Relaxed surfaces of Mn2Co21B6 (Fm-3m)

Miller indices refer to the conventional cell with roughly a = 10.4 Å. A slab's termination, or an adsorbate's site, needn't be the most stable one. Unless it was free, the lattice is the bulk crystal's, which may come from another functional.

A (111) slab (12 B, 42 Co and 4 Mn atoms, net moment 62.5 μB), relaxed in RPBE with the first 29 atoms held:
58
Lattice="7.4381 0 0 -3.7191 6.4416 0 0 0 25.7896" pbc="T T F"
Co 3.719 2.147 5.975
Co 2.503 0.045 6.823
Co 4.935 0.045 6.823
Co 1.291 2.145 6.823
Co 6.147 2.145 6.823
Co 0 4.294 6.822
Co 2.507 4.251 6.823
Co 4.931 4.251 6.823
Co 0 0 7.429
Mn 3.719 2.147 8.314
B 0 1.922 8.449
B -2.054 5.48 8.449
B 2.054 5.48 8.449
Co -1.254 3.57 8.834
Co 1.254 3.57 8.834
Co 0 5.743 8.834
Co 1.713 0.989 9.071
Co 5.726 0.989 9.071
Co 3.719 4.464 9.071
Co 0 2.032 10.526
Co -1.959 5.426 10.526
Co 1.959 5.426 10.526
Co 3.719 0.694 10.789
Co 2.46 2.874 10.789
Co 4.978 2.874 10.789
B 1.661 0.959 11.165
B 5.777 0.959 11.165
B 3.719 4.523 11.165
Mn 0 4.294 11.326
Co 0 0 11.933
Co 3.719 2.147 12.84
Co -1.211 2.151 12.834
Co 1.211 2.151 12.834
Co -2.461 4.318 12.834
Co 2.461 4.318 12.834
Co -1.251 6.414 12.834
Co 1.251 6.414 12.834
Co 0 4.294 13.747
Mn 0 0 14.284
B -1.655 3.339 14.54
B 1.655 3.339 14.54
B 0 6.205 14.54
Co 2.452 1.415 14.914
Co 4.987 1.415 14.914
Co 3.719 3.611 14.914
Co 0 2.206 15.097
Co -1.809 5.339 15.097
Co 1.809 5.339 15.097
Co -1.567 3.389 16.605
Co 1.567 3.389 16.605
Co 0 6.104 16.605
Co 1.265 0.731 16.832
Co 6.173 0.731 16.832
Co 3.719 4.981 16.832
B 0 2.272 17.109
B -1.752 5.306 17.109
B 1.752 5.306 17.109
Mn 3.719 2.147 17.198

A (111) slab with O added as an adsorbate (12 B, 42 Co, 4 Mn and 1 O atoms, net moment 62.9 μB), relaxed in RPBE with the first 29 atoms held:
59
Lattice="7.4381 0 0 -3.7191 6.4416 0 0 0 25.7896" pbc="T T F"
Mn 3.719 2.147 6.084
B 0 2.272 6.173
B -1.752 5.306 6.173
B 1.752 5.306 6.173
Co 1.266 0.731 6.452
Co 6.173 0.731 6.452
Co 3.719 4.98 6.452
Co -1.57 3.388 6.675
Co 1.57 3.388 6.675
Co 0 6.107 6.675
Co 0 2.214 8.186
Co -1.802 5.335 8.186
Co 1.802 5.335 8.186
Co 2.452 1.415 8.368
Co 4.986 1.415 8.368
Co 3.719 3.611 8.368
B -1.654 3.339 8.744
B 1.654 3.339 8.744
B 0 6.204 8.744
Mn 0 0 8.979
Co 0 4.294 9.563
Co -1.202 2.147 10.445
Co 1.202 2.147 10.445
Co 3.719 2.147 10.445
Co -2.46 4.327 10.445
Co 2.46 4.327 10.445
Co -1.259 6.409 10.445
Co 1.259 6.409 10.445
Co 0 0 11.326
Mn -0.004 4.292 11.938
B 1.661 0.959 12.118
B 5.775 0.96 12.122
B 3.719 4.521 12.122
Co 3.717 0.697 12.488
Co 2.462 2.87 12.488
Co 4.976 2.873 12.5
Co 1.954 5.423 12.744
Co -0.003 2.04 12.752
Co -1.954 5.419 12.752
Co 1.704 0.984 14.204
Co 5.727 0.989 14.208
Co 3.72 4.465 14.208
Co 1.243 3.562 14.434
Co -0.012 5.737 14.434
Co -1.268 3.563 14.477
B -0.013 1.922 14.832
B -2.061 5.47 14.832
B 2.052 5.479 14.814
Mn 3.693 2.132 14.933
Co 0.005 0.003 15.843
Co 4.938 0.027 16.427
Co 0.047 4.321 16.437
Co 2.492 4.262 16.427
Co 2.5 0.054 16.45
Co 1.297 2.138 16.45
Co 6.193 2.125 16.534
Co 4.937 4.301 16.534
Co 3.671 2.12 17.313
O 5.211 3.009 17.893

A (111) slab (12 B, 42 Co and 4 Mn atoms, net moment 62.6 μB), relaxed in RPBE with the first 29 atoms held:
58
Lattice="7.4381 0 0 -3.7191 6.4416 0 0 0 25.7896" pbc="T T F"
Mn 3.719 2.147 6.084
B 0 2.272 6.173
B -1.752 5.306 6.173
B 1.752 5.306 6.173
Co 1.266 0.731 6.452
Co 6.173 0.731 6.452
Co 3.719 4.98 6.452
Co -1.57 3.388 6.675
Co 1.57 3.388 6.675
Co 0 6.107 6.675
Co 0 2.214 8.186
Co -1.802 5.335 8.186
Co 1.802 5.335 8.186
Co 2.452 1.415 8.368
Co 4.986 1.415 8.368
Co 3.719 3.611 8.368
B -1.654 3.339 8.744
B 1.654 3.339 8.744
B 0 6.204 8.744
Mn 0 0 8.979
Co 0 4.294 9.563
Co -1.202 2.147 10.445
Co 1.202 2.147 10.445
Co 3.719 2.147 10.445
Co -2.46 4.327 10.445
Co 2.46 4.327 10.445
Co -1.259 6.409 10.445
Co 1.259 6.409 10.445
Co 0 0 11.326
Mn 0 4.295 11.931
B 1.662 0.959 12.121
B 5.776 0.96 12.12
B 3.719 4.522 12.12
Co 3.718 0.698 12.493
Co 2.463 2.872 12.493
Co 4.975 2.872 12.492
Co 0 2.04 12.748
Co -1.952 5.422 12.748
Co 1.953 5.422 12.748
Co 1.71 0.987 14.209
Co 5.73 0.986 14.208
Co 3.718 4.469 14.208
Co -1.254 3.571 14.445
Co 1.253 3.571 14.446
Co 0 5.741 14.446
B 0 1.923 14.83
B -2.053 5.48 14.83
B 2.053 5.48 14.828
Mn 3.722 2.149 14.959
Co 0.001 0.001 15.852
Co 2.503 0.047 16.454
Co 4.935 0.046 16.455
Co 1.293 2.144 16.454
Co 6.147 2.145 16.455
Co -0.002 4.294 16.456
Co 2.508 4.251 16.455
Co 4.931 4.251 16.455
Co 3.719 2.147 17.298
